Trigonal K4ZnBiSb from first principles

K4ZnBiSb was modelled from K4ZnSb2 (R-3m; itself a constructed crystal) by replacing 50% of the Sb by Bi in an ordered pattern.

r2SCAN: meta-GGA DFT (our DFT code), gave the structure
HSE06: hybrid DFT (VASP), at the r2SCAN geometry
PBEsol: plane-wave DFT (our DFT code), relaxed for itself

Computing times, on virtual CPUs of a shared AMD EPYC server
Method | k-points | One run
r2SCAN (our DFT code) | 5×5×5 | 95 s on 1 CPU
PBEsol (our DFT code) | 5×5×5 | 49 s on 1 CPU
SCAN+rVV10 (VASP) | 5×5×5 | not given
r2SCAN+D3(BJ) (our DFT code) | 5×5×5 | 40 s on 1 CPU
SCAN0 (VASP) | 3×3×3 | not given
HSE06 (VASP) | 3×3×3 | not given
One run is the wall time to compute the 7-atom cell from scratch, at fixed geometry with those k-points, plus any analysis of its bands, orbitals and charges, which differs between methods.

Spin-orbit coupling is left out of the properties listed below, though the crystal holds Bi and Sb.

The crystal is trigonal (R3m). Its primitive cell in extended XYZ format, in Å:
7
Lattice="-3.0222 0 5.2346 -6.0443 0 0 3.0222 -9.6914 -1.7449" pbc="T T T"
K 0 -6.1 0
K -6.044 -3.652 3.49
K -3.022 -1.346 1.745
K -3.022 -8.301 1.745
Zn -6.044 -9.663 3.49
Bi 0 -2.516 0
Sb -6.044 -7.187 3.49

Property | Method and value
Band gap (eV) | r2SCAN gives 1.06, HSE06 gives 1.20, PBEsol gives 0.68
Formation energy (eV/atom) | r2SCAN gives −0.525, PBEsol gives −0.369
Volume per atom (Å³) | r2SCAN gives 43.80, PBEsol gives 42.60
Bulk modulus (GPa) | PBEsol gives 13
Harmonic-mean electron mass (m_e) | r2SCAN gives 0.229, PBEsol gives 0.200
Shear modulus (GPa) | PBEsol gives 5

In r2SCAN the gap is nearly direct; the valence edge is mainly Bi p and Sb p. SCAN0 typically makes a semiconductor's gap 0.7 eV too wide. The hybrid SCAN0 in the program VASP disagrees on the band gap, giving 1.92 eV.

At 0 K, r2SCAN finds a vibration that is very soft or unstable, though local-orbital PBEsol in the program SIESTA finds no imaginary vibration at the zone centre.